Relaxed structures from a DFT study of HfCp(NMe2)3 adsorbed on bare Pt(111)

They can include metastable forms and reference structures, such as a clean host or a free molecule. Learned potentials proposed many of the starting structures, and made any amorphous part.

A slab (C11H23HfN3Pt64), relaxed in r2SCAN+rVV10 with the first 32 atoms held:
102
Lattice="11.1024 0 0 -5.5512 9.615 0 0 0 31" pbc="T T F"
Pt 0 1.603 5
Pt 2.776 1.603 5
Pt 5.551 1.603 5
Pt 8.327 1.603 5
Pt -1.388 4.006 5
Pt 1.388 4.006 5
Pt 4.163 4.006 5
Pt 6.939 4.006 5
Pt -2.776 6.41 5
Pt 0 6.41 5
Pt 2.776 6.41 5
Pt 5.551 6.41 5
Pt -4.163 8.814 5
Pt -1.388 8.814 5
Pt 1.388 8.814 5
Pt 4.163 8.814 5
Pt 1.388 0.801 7.266
Pt 4.163 0.801 7.266
Pt 6.939 0.801 7.266
Pt 9.715 0.801 7.266
Pt 0 3.205 7.266
Pt 2.776 3.205 7.266
Pt 5.551 3.205 7.266
Pt 8.327 3.205 7.266
Pt -1.388 5.609 7.266
Pt 1.388 5.609 7.266
Pt 4.163 5.609 7.266
Pt 6.939 5.609 7.266
Pt -2.776 8.012 7.266
Pt 0 8.012 7.266
Pt 2.776 8.012 7.266
Pt 5.551 8.012 7.266
Pt 1.391 2.388 9.482
Pt 4.173 2.395 9.472
Pt 6.938 2.417 9.492
Pt 9.706 2.395 9.467
Pt -0.008 4.81 9.479
Pt 2.789 4.809 9.481
Pt -2.801 4.858 9.545
Pt 5.577 4.859 9.549
Pt -1.446 7.205 9.543
Pt 1.389 7.221 9.466
Pt 4.223 7.203 9.54
Pt -5.516 9.565 9.541
Pt -2.809 9.564 9.548
Pt -0.014 9.606 9.492
Pt 2.788 9.606 9.489
Pt 6.937 7.211 9.963
Pt -0.006 1.608 11.722
Pt 2.79 1.606 11.734
Pt -1.379 3.981 11.72
Pt 4.164 3.983 11.733
Pt 0.022 6.409 11.718
Pt 2.763 6.406 11.719
Pt 5.557 1.595 11.788
Pt 8.323 1.594 11.781
Pt 6.938 3.944 11.792
Pt 1.394 3.998 11.757
Pt -1.34 8.839 11.79
Pt 1.39 8.816 11.78
Pt 4.121 8.835 11.776
Pt -2.747 6.387 12.175
Pt 5.538 6.39 12.198
Pt -4.158 8.823 12.203
H 0.134 1.443 14.002
H -1.4 4.22 14.04
H -0.195 6.319 14.031
H 2.969 6.365 13.99
H 2.549 1.473 14.12
H 4.144 4.259 14.121
N -2.293 6.129 14.241
N 5.057 6.162 14.27
N -4.198 9.351 14.277
H 7.971 4.183 14.367
H -1.033 7.835 14.354
H 3.795 7.872 14.383
H 4.792 9.592 14.406
H 3.452 0.006 14.49
H 5.869 4.207 14.481
C 0.159 0.524 14.616
C -2.208 4.708 14.612
C -1.021 6.774 14.604
C 3.778 6.806 14.602
C 2.519 0.531 14.691
C 4.949 4.755 14.687
Hf 6.943 7.198 14.654
H 0.189 0.831 15.667
H -1.985 4.597 15.679
H -0.806 6.642 15.669
H 3.522 6.637 15.653
H 2.439 0.774 15.758
H 4.705 4.704 15.755
H 6.631 4.882 16.944
C 6.813 5.945 16.942
H -2.082 6.054 16.996
C -3.028 6.563 16.966
C 5.838 6.97 16.988
C -3.205 7.957 16.961
C -4.6 8.207 16.996
H -2.416 8.691 16.982
H 4.773 6.83 17.051
H -5.074 9.171 17.067

A slab (C11H23HfN3Pt64), relaxed in r2SCAN+rVV10 with the first 32 atoms held:
102
Lattice="11.1024 0 0 -5.5512 9.615 0 0 0 31" pbc="T T F"
Pt 0 1.603 5
Pt 2.776 1.603 5
Pt 5.551 1.603 5
Pt 8.327 1.603 5
Pt -1.388 4.006 5
Pt 1.388 4.006 5
Pt 4.163 4.006 5
Pt 6.939 4.006 5
Pt -2.776 6.41 5
Pt 0 6.41 5
Pt 2.776 6.41 5
Pt 5.551 6.41 5
Pt -4.163 8.814 5
Pt -1.388 8.814 5
Pt 1.388 8.814 5
Pt 4.163 8.814 5
Pt 1.388 0.801 7.266
Pt 4.163 0.801 7.266
Pt 6.939 0.801 7.266
Pt 9.715 0.801 7.266
Pt 0 3.205 7.266
Pt 2.776 3.205 7.266
Pt 5.551 3.205 7.266
Pt 8.327 3.205 7.266
Pt -1.388 5.609 7.266
Pt 1.388 5.609 7.266
Pt 4.163 5.609 7.266
Pt 6.939 5.609 7.266
Pt -2.776 8.012 7.266
Pt 0 8.012 7.266
Pt 2.776 8.012 7.266
Pt 5.551 8.012 7.266
Pt 11.099 0.001 9.483
Pt -1.386 2.404 9.499
Pt 1.39 2.409 9.487
Pt 4.166 2.401 9.487
Pt 6.942 2.4 9.491
Pt -2.768 4.814 9.494
Pt -0.004 4.835 9.514
Pt 2.766 4.839 9.546
Pt 5.558 4.808 9.493
Pt -4.159 7.213 9.491
Pt 4.135 7.204 9.55
Pt -2.736 9.596 9.539
Pt 2.745 9.603 9.521
Pt -1.364 7.228 9.568
Pt 1.397 7.206 9.597
Pt 0.005 9.584 9.563
Pt 4.181 3.997 11.742
Pt -4.177 8.82 11.75
Pt -0.001 1.607 11.79
Pt 2.77 1.617 11.763
Pt 5.585 1.606 11.757
Pt 8.33 1.601 11.78
Pt -1.384 4.006 11.782
Pt 1.369 3.985 11.772
Pt 6.955 4.003 11.784
Pt -2.773 6.389 11.776
Pt 5.571 6.411 11.765
Pt 4.172 8.849 11.764
Pt -0.002 6.389 11.923
Pt 2.775 6.433 12.005
Pt -1.374 8.812 11.994
Pt 1.385 8.797 11.956
H 4.131 4.765 14.022
H 8 0.145 14.054
N 2.811 6.424 14.103
N -1.37 8.858 14.079
H -3.455 9.262 14.097
H 5.407 0.976 14.193
H 3.658 1.297 14.241
H 3.821 8.295 14.211
H -0.051 4.196 14.334
H 2.427 4.335 14.286
H -3.042 7.551 14.291
H 4.869 6.883 14.371
C 3.197 5.067 14.526
H -2.132 5.814 14.54
Hf 0.59 7.343 14.483
C -2.733 8.561 14.548
C 4.451 0.605 14.565
C 3.881 7.292 14.627
C 7.759 0.316 15.107
C -0.167 4.97 15.082
H 7.299 1.313 15.166
C -1.27 5.843 15.19
H 3.408 5.065 15.601
H -2.792 8.706 15.633
N 1.317 8.907 15.636
H 8.702 0.36 15.673
H 4.476 0.593 15.662
H 3.786 7.351 15.72
C 0.741 5.296 16.111
H 1.658 4.787 16.336
C -1.031 6.713 16.286
H -1.69 7.483 16.65
C 0.212 6.364 16.851
C 1.016 9.295 17.006
H 6.372 0.76 17.058
H 0.139 8.791 17.403
H 0.685 6.819 17.705
H 1.865 9.099 17.679

A slab (C11H23HfN3Pt64), relaxed in r2SCAN+rVV10 with the first 32 atoms held:
102
Lattice="11.1024 0 0 -5.5512 9.615 0 0 0 31" pbc="T T F"
Pt 0 1.603 5
Pt 2.776 1.603 5
Pt 5.551 1.603 5
Pt 8.327 1.603 5
Pt -1.388 4.006 5
Pt 1.388 4.006 5
Pt 4.163 4.006 5
Pt 6.939 4.006 5
Pt -2.776 6.41 5
Pt 0 6.41 5
Pt 2.776 6.41 5
Pt 5.551 6.41 5
Pt -4.163 8.814 5
Pt -1.388 8.814 5
Pt 1.388 8.814 5
Pt 4.163 8.814 5
Pt 1.388 0.801 7.266
Pt 4.163 0.801 7.266
Pt 6.939 0.801 7.266
Pt 9.715 0.801 7.266
Pt 0 3.205 7.266
Pt 2.776 3.205 7.266
Pt 5.551 3.205 7.266
Pt 8.327 3.205 7.266
Pt -1.388 5.609 7.266
Pt 1.388 5.609 7.266
Pt 4.163 5.609 7.266
Pt 6.939 5.609 7.266
Pt -2.776 8.012 7.266
Pt 0 8.012 7.266
Pt 2.776 8.012 7.266
Pt 5.551 8.012 7.266
Pt 5.56 -0.001 9.464
Pt 8.333 0.002 9.47
Pt -1.385 2.421 9.489
Pt 1.391 2.407 9.491
Pt 4.171 2.418 9.484
Pt 6.949 2.464 9.518
Pt -0.01 4.806 9.489
Pt 2.791 4.808 9.486
Pt -1.437 7.18 9.52
Pt 1.394 7.215 9.468
Pt 4.219 7.187 9.524
Pt -5.537 9.61 9.488
Pt -2.781 9.606 9.486
Pt 5.589 4.83 9.671
Pt 8.292 4.828 9.711
Pt 6.938 7.169 9.704
Pt 5.562 1.585 11.713
Pt 8.357 1.584 11.73
Pt 0.046 6.42 11.726
Pt 2.77 6.422 11.725
Pt -1.351 8.841 11.716
Pt 4.165 8.843 11.733
Pt 0.022 1.613 11.783
Pt 2.788 1.614 11.771
Pt -1.316 3.982 11.81
Pt 1.407 4.008 11.778
Pt 4.14 3.994 11.782
Pt 1.409 8.82 11.779
Pt -4.15 8.879 11.798
Pt 6.975 3.966 12.127
Pt -2.705 6.444 12.121
Pt 5.538 6.453 12.142
H 5.69 1.763 13.966
H 3.001 6.47 14.005
H -1.435 8.628 13.985
H 8.098 1.732 14.078
H -0.206 6.545 14.052
H 4.204 8.578 14.052
N 6.907 3.477 14.218
N -2.312 6.713 14.209
N 5.095 6.667 14.245
H 4.793 3.241 14.303
H -3.168 8.657 14.306
H 9.004 3.201 14.429
H -1.033 5.026 14.391
H 3.823 4.966 14.416
H 5.917 8.62 14.463
C 5.704 2.699 14.554
C 8.07 2.68 14.64
Hf 6.955 5.613 14.614
C 3.818 6.037 14.611
C -1.04 6.093 14.615
C -2.243 8.14 14.561
C 4.99 8.079 14.645
H 5.701 2.421 15.612
H -2.019 8.272 15.623
H 7.997 2.447 15.709
H 3.592 6.234 15.664
H -0.861 6.256 15.684
H 4.709 8.143 15.702
H -2.127 4.349 16.864
C 6.75 4.43 16.943
C 8.068 4.932 16.888
C -3.119 6.337 16.941
H 6.474 3.392 16.991
H 4.788 5.443 17.044
C 5.859 5.515 16.969
C 6.63 6.707 16.962
H -2.284 7.013 16.983
H 6.258 7.717 17.022

A slab (C11H23HfN3Pt64), relaxed in rev-vdW-DF2 with the first 32 atoms held:
102
Lattice="11.1835 0 0 -5.5917 9.6852 0 0 0 31.2263" pbc="T T F"
Pt 0 1.615 5.037
Pt 2.796 1.615 5.037
Pt 5.591 1.615 5.037
Pt 8.388 1.615 5.037
Pt -1.398 4.035 5.037
Pt 1.398 4.035 5.037
Pt 4.193 4.035 5.037
Pt 6.99 4.035 5.037
Pt -2.796 6.457 5.037
Pt 0 6.457 5.037
Pt 2.796 6.457 5.037
Pt 5.592 6.457 5.037
Pt -4.193 8.878 5.037
Pt -1.398 8.878 5.037
Pt 1.398 8.878 5.037
Pt 4.193 8.878 5.037
Pt 1.398 0.807 7.319
Pt 4.193 0.807 7.319
Pt 6.99 0.807 7.319
Pt 9.786 0.807 7.319
Pt 0 3.228 7.319
Pt 2.796 3.228 7.319
Pt 5.592 3.228 7.319
Pt 8.388 3.228 7.319
Pt -1.398 5.65 7.319
Pt 1.398 5.65 7.319
Pt 4.193 5.65 7.319
Pt 6.99 5.65 7.319
Pt -2.796 8.07 7.319
Pt 0 8.07 7.319
Pt 2.796 8.07 7.319
Pt 5.592 8.07 7.319
Pt 1.398 2.413 9.548
Pt 4.205 2.417 9.537
Pt 9.774 2.417 9.536
Pt -0.009 4.852 9.55
Pt 2.805 4.852 9.55
Pt 1.398 7.277 9.542
Pt 6.989 2.436 9.558
Pt -2.82 4.897 9.608
Pt 5.614 4.897 9.608
Pt -1.456 7.259 9.616
Pt 4.251 7.259 9.616
Pt -5.559 9.638 9.611
Pt -2.829 9.638 9.612
Pt -0.013 9.677 9.561
Pt 2.807 9.678 9.56
Pt 6.989 7.262 10.027
Pt -0.013 1.634 11.801
Pt 2.808 1.634 11.803
Pt -1.392 4.026 11.802
Pt 1.397 4.044 11.841
Pt 4.186 4.026 11.804
Pt 0.015 6.465 11.815
Pt 2.779 6.465 11.815
Pt 5.596 1.615 11.862
Pt 8.381 1.615 11.861
Pt 6.988 3.993 11.857
Pt -1.354 8.904 11.871
Pt 1.397 8.886 11.868
Pt 4.148 8.904 11.869
Pt -2.781 6.456 12.285
Pt 5.575 6.456 12.288
Pt -4.194 8.912 12.261
H 0.168 1.473 14.123
H 2.612 1.476 14.137
H -1.482 4.233 14.088
H 4.266 4.241 14.096
H -0.231 6.323 14.216
H 3.02 6.34 14.207
N -2.344 6.154 14.382
N 5.131 6.162 14.387
N -4.2 9.433 14.353
H 5.988 4.207 14.529
H 7.975 4.202 14.504
H -2.084 9.669 14.486
H 4.865 9.665 14.471
H -1.058 7.848 14.59
H 3.85 7.861 14.593
C 0.193 0.53 14.712
C 2.585 0.531 14.723
C -2.264 4.72 14.714
C 5.044 4.729 14.726
C -1.067 6.769 14.794
C 3.855 6.782 14.792
Hf -4.196 7.271 14.761
H 0.202 0.799 15.783
H 2.568 0.795 15.795
H -1.977 4.578 15.77
H 4.746 4.599 15.781
H -0.889 6.58 15.868
H 3.668 6.588 15.864
C -3.45 6.419 17.105
C 6.324 6.378 17.112
C 5.844 7.716 17.076
C -3.046 7.78 17.061
H 4.806 8.034 17.1
H -2.027 8.155 17.067
C -4.216 8.568 17.082
H -4.247 9.65 17.118
H 5.72 5.481 17.185
H -2.795 5.558 17.173

A slab (C11H23HfN3Pt64), relaxed in vdW-DF2 with the first 32 atoms held:
102
Lattice="11.6431 0 0 -5.8215 10.0832 0 0 0 32.5097" pbc="T T F"
Pt 0 1.681 5.243
Pt 2.911 1.681 5.243
Pt 5.821 1.681 5.243
Pt 8.732 1.681 5.243
Pt -1.456 4.201 5.243
Pt 1.456 4.201 5.243
Pt 4.366 4.201 5.243
Pt 7.277 4.201 5.243
Pt -2.911 6.722 5.243
Pt 0 6.722 5.243
Pt 2.911 6.722 5.243
Pt 5.821 6.722 5.243
Pt -4.366 9.243 5.243
Pt -1.456 9.243 5.243
Pt 1.456 9.243 5.243
Pt 4.366 9.243 5.243
Pt 1.456 0.84 7.62
Pt 4.366 0.84 7.62
Pt 7.277 0.84 7.62
Pt 10.188 0.84 7.62
Pt 0 3.361 7.62
Pt 2.911 3.361 7.62
Pt 5.821 3.361 7.62
Pt 8.732 3.361 7.62
Pt -1.456 5.882 7.62
Pt 1.456 5.882 7.62
Pt 4.366 5.882 7.62
Pt 7.277 5.882 7.62
Pt -2.911 8.402 7.62
Pt 0 8.402 7.62
Pt 2.911 8.402 7.62
Pt 5.821 8.402 7.62
Pt 1.46 2.498 9.931
Pt 4.378 2.52 9.929
Pt 7.278 2.549 9.944
Pt 10.181 2.519 9.925
Pt -0.02 5.062 9.933
Pt 2.939 5.062 9.934
Pt 1.458 7.575 9.933
Pt -0.026 10.069 9.947
Pt 2.937 10.069 9.945
Pt -2.957 5.134 10.002
Pt 5.873 5.135 10.002
Pt -1.561 7.562 10.012
Pt 4.474 7.562 10.007
Pt -5.765 9.996 10.007
Pt -2.964 9.994 10.012
Pt 7.273 7.554 10.746
Pt 0.004 1.679 12.272
Pt 2.921 1.677 12.279
Pt 8.739 1.689 12.349
Pt -1.46 4.217 12.271
Pt 1.465 4.216 12.298
Pt 4.388 4.224 12.279
Pt -0.01 6.74 12.287
Pt 2.939 6.738 12.287
Pt 5.826 1.691 12.353
Pt 7.28 4.139 12.36
Pt 1.462 9.247 12.356
Pt -1.379 9.288 12.38
Pt 4.305 9.284 12.37
Pt -2.906 6.747 12.99
Pt 5.854 6.754 13.016
Pt -4.351 9.263 12.963
H 0.21 1.423 14.899
H 2.671 1.438 14.944
H -1.61 4.49 14.877
H 4.506 4.519 14.912
H -0.341 6.596 14.996
H 3.259 6.653 14.978
N -4.374 9.779 15.126
H 8.308 4.471 15.227
N -2.465 6.428 15.15
N 5.376 6.452 15.177
H 5.143 10.019 15.213
H 6.221 4.486 15.316
H -1.16 8.116 15.346
H -2.254 10.041 15.274
H 4.091 8.158 15.362
C 0.223 0.488 15.47
C 2.653 0.5 15.509
C -2.397 4.966 15.471
C 5.282 4.997 15.52
Hf -4.359 7.567 15.539
C -1.164 7.048 15.559
C 4.077 7.088 15.562
H 0.209 0.734 16.537
H -2.167 4.816 16.531
H 2.632 0.736 16.578
H 5.018 4.877 16.576
H -0.99 6.885 16.629
H 3.878 6.913 16.626
C -3.198 8.154 17.918
H -2.216 8.599 17.919
H 6.217 5.67 18.05
H -2.773 5.966 18.02
C 6.744 6.606 17.976
C -3.494 6.762 17.965
C 6.158 7.909 17.958
H 5.106 8.139 18.007
C -4.432 8.852 17.954
H -4.547 9.92 17.99
